Relaxed structures from a DFT study of the reaction Si2H6(g) → SiH3* + SiH3* (dissociative adsorption; SiH3 goes to the Si adatom and SiH3 to the Si rest atom) at an adatom and the nearest rest atom (bare Si and bare Si) on clean Si(111)-2×2 with adatoms

They can include metastable forms and reference structures, such as a clean host or a free molecule. Learned potentials proposed many of the starting structures, and made any amorphous part.

A slab (H18Si101), relaxed in r2SCAN+rVV10 with the first 36 atoms held:
119
Lattice="13.3149 0 0 6.6575 11.5311 0 0 0 30" pbc="T T F"
H 0 0 6
H 6.657 0 6
H 3.329 1.922 6
H 9.986 1.922 6
H 6.658 3.844 6
H 13.315 3.844 6
H 3.329 5.766 6
H 9.986 5.766 6
H 6.657 7.687 6
H 13.315 7.687 6
H 9.986 9.609 6
H 16.644 9.609 6
Si 0 0 7.49
Si 6.657 0 7.49
Si 3.329 1.922 7.49
Si 9.986 1.922 7.49
Si 6.658 3.844 7.49
Si 13.315 3.844 7.49
Si 3.329 5.766 7.49
Si 9.986 5.766 7.49
Si 6.657 7.687 7.49
Si 13.315 7.687 7.49
Si 9.986 9.609 7.49
Si 16.644 9.609 7.49
Si 2.219 0 8.275
Si 8.877 0 8.275
Si 5.548 1.922 8.275
Si 12.205 1.922 8.275
Si 2.219 3.844 8.275
Si 8.877 3.844 8.275
Si 5.548 5.766 8.275
Si 12.205 5.766 8.275
Si 8.877 7.687 8.275
Si 15.534 7.687 8.275
Si 5.548 9.609 8.275
Si 12.205 9.609 8.275
Si 2.215 0.007 10.637
Si 5.548 1.922 10.589
Si 12.212 1.922 10.636
Si 2.215 3.838 10.637
Si 8.873 3.851 10.637
Si 5.555 5.766 10.637
Si 12.205 5.766 10.589
Si 8.873 7.682 10.636
Si 15.531 7.694 10.636
Si 5.548 9.61 10.589
Si 12.213 9.61 10.637
Si 15.53 11.525 10.637
Si 4.45 0.021 11.394
Si 7.743 1.922 11.394
Si 4.45 3.824 11.394
Si 11.108 3.865 11.395
Si 14.401 5.766 11.395
Si 4.45 7.709 11.395
Si 11.108 7.667 11.394
Si 7.743 9.61 11.394
Si 17.765 11.511 11.394
Si 14.423 1.922 11.458
Si 7.768 5.768 11.457
Si 14.425 9.609 11.458
Si 4.475 0.067 13.748
Si 7.692 1.923 13.747
Si 4.476 3.779 13.747
Si 11.134 3.911 13.749
Si 14.347 5.767 13.748
Si 11.135 7.621 13.748
Si 17.791 7.755 13.748
Si 7.69 9.611 13.748
Si 17.792 11.465 13.748
Si 14.421 1.923 13.832
Si 7.769 5.77 13.831
Si 14.426 9.608 13.833
Si 9.988 1.922 14.175
Si 3.328 5.767 14.175
Si 9.986 9.609 14.174
Si 6.663 3.856 14.647
Si 0.004 0.008 14.656
Si 3.318 1.923 14.65
Si 13.319 3.839 14.657
Si 9.979 5.766 14.656
Si 6.66 7.683 14.656
Si 13.319 7.695 14.657
Si 16.636 9.611 14.657
Si 13.32 11.523 14.65
Si 9.983 1.925 16.449
Si 16.638 5.771 16.448
Si 9.983 9.614 16.447
Si 6.59 0.116 17.048
Si 3.46 1.925 17.048
Si 6.591 3.735 17.045
Si 13.24 3.973 17.061
Si 10.133 5.77 17.058
Si 13.239 7.563 17.06
Si 6.583 7.818 17.059
Si 16.79 9.613 17.06
Si 19.897 11.407 17.059
Si 8.932 0.097 17.58
Si 12.095 1.924 17.571
Si 8.933 3.752 17.574
Si 15.586 3.943 17.578
Si 5.434 5.771 17.573
Si 15.586 7.598 17.573
Si 8.929 7.784 17.571
Si 12.092 9.61 17.574
Si 8.928 11.438 17.575
Si 5.549 1.928 18.116
Si 12.204 5.768 18.178
Si 18.862 9.612 18.178
Si 9.985 1.923 18.854
Si 16.642 5.768 18.853
Si 9.984 9.609 18.852
H 12.898 11.172 20.396
H 3.261 1.455 20.456
H 7.437 1.66 20.979
H 4.535 3.436 21.015
Si 6.288 0.789 21.341
Si 4.291 2.015 21.373
H 6.561 0.227 22.695
H 3.708 1.994 22.746

A slab (H18Si101), relaxed in r2SCAN+rVV10 with the first 36 atoms held:
119
Lattice="13.3149 0 0 6.6575 11.5311 0 0 0 30" pbc="T T F"
H 0 0 6
H 6.657 0 6
H 3.329 1.922 6
H 9.986 1.922 6
H 6.658 3.844 6
H 13.315 3.844 6
H 3.329 5.766 6
H 9.986 5.766 6
H 6.657 7.687 6
H 13.315 7.687 6
H 9.986 9.609 6
H 16.644 9.609 6
Si 0 0 7.49
Si 6.657 0 7.49
Si 3.329 1.922 7.49
Si 9.986 1.922 7.49
Si 6.658 3.844 7.49
Si 13.315 3.844 7.49
Si 3.329 5.766 7.49
Si 9.986 5.766 7.49
Si 6.657 7.687 7.49
Si 13.315 7.687 7.49
Si 9.986 9.609 7.49
Si 16.644 9.609 7.49
Si 2.219 0 8.275
Si 8.877 0 8.275
Si 5.548 1.922 8.275
Si 12.205 1.922 8.275
Si 2.219 3.844 8.275
Si 8.877 3.844 8.275
Si 5.548 5.766 8.275
Si 12.205 5.766 8.275
Si 8.877 7.687 8.275
Si 15.534 7.687 8.275
Si 5.548 9.609 8.275
Si 12.205 9.609 8.275
Si 2.216 0.006 10.636
Si 5.548 1.921 10.589
Si 12.213 1.922 10.637
Si 2.215 3.837 10.637
Si 8.873 3.85 10.637
Si 5.556 5.766 10.637
Si 12.204 5.765 10.589
Si 8.872 7.681 10.637
Si 15.53 7.694 10.636
Si 5.548 9.61 10.589
Si 12.213 9.609 10.637
Si 15.53 11.525 10.636
Si 4.45 0.02 11.395
Si 7.743 1.922 11.395
Si 4.45 3.823 11.394
Si 11.107 3.864 11.395
Si 14.4 5.765 11.392
Si 4.45 7.708 11.393
Si 11.107 7.667 11.395
Si 7.744 9.61 11.393
Si 17.765 11.511 11.395
Si 1.11 1.921 11.459
Si 7.767 5.765 11.46
Si 14.425 9.61 11.458
Si 4.476 0.066 13.749
Si 7.69 1.923 13.749
Si 4.477 3.777 13.747
Si 11.133 3.91 13.749
Si 14.347 5.766 13.745
Si 11.133 7.621 13.748
Si 17.79 7.754 13.745
Si 7.69 9.611 13.746
Si 17.792 11.465 13.748
Si 1.11 1.921 13.833
Si 7.767 5.766 13.836
Si 14.425 9.612 13.833
Si 9.986 1.921 14.176
Si 3.328 5.765 14.166
Si 9.985 9.608 14.176
Si 0.004 0.007 14.656
Si 3.321 1.922 14.656
Si 13.319 3.836 14.652
Si 6.661 3.851 14.657
Si 9.978 5.766 14.66
Si 6.66 7.683 14.652
Si 13.319 7.697 14.65
Si 16.636 9.609 14.655
Si 13.318 11.525 14.657
Si 16.635 5.769 16.439
Si 9.982 1.932 16.451
Si 9.983 9.61 16.451
Si 13.243 7.567 17.05
Si 6.584 0.129 17.061
Si 3.476 1.925 17.058
Si 6.582 3.722 17.058
Si 13.245 3.968 17.052
Si 10.135 5.768 17.063
Si 6.584 7.813 17.05
Si 16.791 9.612 17.056
Si 19.897 11.405 17.059
Si 8.931 0.097 17.572
Si 12.094 1.924 17.572
Si 8.928 3.755 17.582
Si 2.274 3.941 17.569
Si 5.431 5.769 17.557
Si 15.588 7.596 17.568
Si 8.929 7.78 17.578
Si 12.094 9.611 17.572
Si 8.93 11.438 17.573
Si 5.548 1.926 18.177
Si 12.218 5.768 18.162
Si 5.549 9.606 18.174
Si 16.644 5.769 18.846
Si 9.985 1.922 18.856
Si 9.984 9.609 18.856
H 6.944 6.934 20.01
H 6.819 4.541 20.333
H 10.261 5.415 20.49
Si 7.168 5.833 20.987
Si 9.41 5.821 21.639
H 6.251 6.044 22.136
H 9.828 7.177 22.082
H 9.622 4.866 22.756

A slab (H18Si101), relaxed in r2SCAN+rVV10 with the first 36 atoms held:
119
Lattice="13.3149 0 0 6.6575 11.5311 0 0 0 30" pbc="T T F"
H 0 0 6
H 6.657 0 6
H 3.329 1.922 6
H 9.986 1.922 6
H 6.658 3.844 6
H 13.315 3.844 6
H 3.329 5.766 6
H 9.986 5.766 6
H 6.657 7.687 6
H 13.315 7.687 6
H 9.986 9.609 6
H 16.644 9.609 6
Si 0 0 7.49
Si 6.657 0 7.49
Si 3.329 1.922 7.49
Si 9.986 1.922 7.49
Si 6.658 3.844 7.49
Si 13.315 3.844 7.49
Si 3.329 5.766 7.49
Si 9.986 5.766 7.49
Si 6.657 7.687 7.49
Si 13.315 7.687 7.49
Si 9.986 9.609 7.49
Si 16.644 9.609 7.49
Si 2.219 0 8.275
Si 8.877 0 8.275
Si 5.548 1.922 8.275
Si 12.205 1.922 8.275
Si 2.219 3.844 8.275
Si 8.877 3.844 8.275
Si 5.548 5.766 8.275
Si 12.205 5.766 8.275
Si 8.877 7.687 8.275
Si 15.534 7.687 8.275
Si 5.548 9.609 8.275
Si 12.205 9.609 8.275
Si 2.215 0.007 10.637
Si 5.548 1.922 10.589
Si 12.213 1.922 10.637
Si 2.215 3.837 10.637
Si 8.873 3.85 10.637
Si 5.556 5.765 10.637
Si 12.205 5.765 10.589
Si 8.872 7.681 10.637
Si 15.53 7.694 10.637
Si 5.548 9.609 10.589
Si 12.213 9.609 10.637
Si 15.531 11.525 10.637
Si 4.45 0.021 11.394
Si 7.744 1.922 11.395
Si 4.45 3.823 11.394
Si 11.108 3.864 11.395
Si 14.401 5.765 11.394
Si 4.451 7.708 11.394
Si 11.107 7.667 11.393
Si 7.744 9.609 11.395
Si 17.766 11.511 11.394
Si 1.11 1.922 11.461
Si 7.767 5.765 11.46
Si 14.424 9.61 11.459
Si 4.476 0.067 13.748
Si 7.69 1.923 13.748
Si 4.477 3.777 13.747
Si 11.134 3.91 13.748
Si 14.348 5.765 13.747
Si 11.134 7.62 13.746
Si 4.477 7.754 13.747
Si 7.691 9.61 13.749
Si 17.793 11.465 13.747
Si 1.109 1.922 13.836
Si 7.767 5.766 13.836
Si 14.423 9.611 13.834
Si 9.986 1.921 14.173
Si 3.329 5.765 14.172
Si 9.988 9.609 14.173
Si 0.004 0.007 14.659
Si 3.321 1.923 14.657
Si 13.318 3.838 14.658
Si 6.661 3.851 14.656
Si 9.978 5.766 14.657
Si 6.661 7.682 14.656
Si 13.318 7.694 14.653
Si 16.635 9.609 14.653
Si 13.318 11.526 14.657
Si 9.984 1.929 16.448
Si 16.642 5.767 16.446
Si 9.983 9.616 16.448
Si 6.584 0.128 17.059
Si 3.475 1.925 17.06
Si 6.581 3.719 17.059
Si 13.241 3.972 17.061
Si 10.133 5.77 17.059
Si 13.239 7.563 17.052
Si 6.584 7.815 17.059
Si 16.788 9.612 17.053
Si 19.896 11.407 17.061
Si 8.931 0.097 17.571
Si 12.093 1.924 17.575
Si 8.928 3.754 17.57
Si 15.589 3.941 17.572
Si 5.436 5.767 17.572
Si 15.586 7.596 17.564
Si 8.932 7.786 17.571
Si 12.097 9.611 17.571
Si 8.93 11.44 17.573
Si 5.548 1.923 18.178
Si 12.206 5.77 18.176
Si 18.859 9.609 18.175
Si 9.982 1.923 18.853
Si 16.64 5.774 18.851
Si 9.99 9.61 18.853
H 14.49 9.349 19.51
H 13.764 11.279 20.75
Si 14.379 9.932 20.877
H 17.315 11.113 21.261
H 17.196 8.744 21.741
H 13.472 9.056 21.663
Si 16.491 10.044 21.877
H 16.323 10.346 23.322
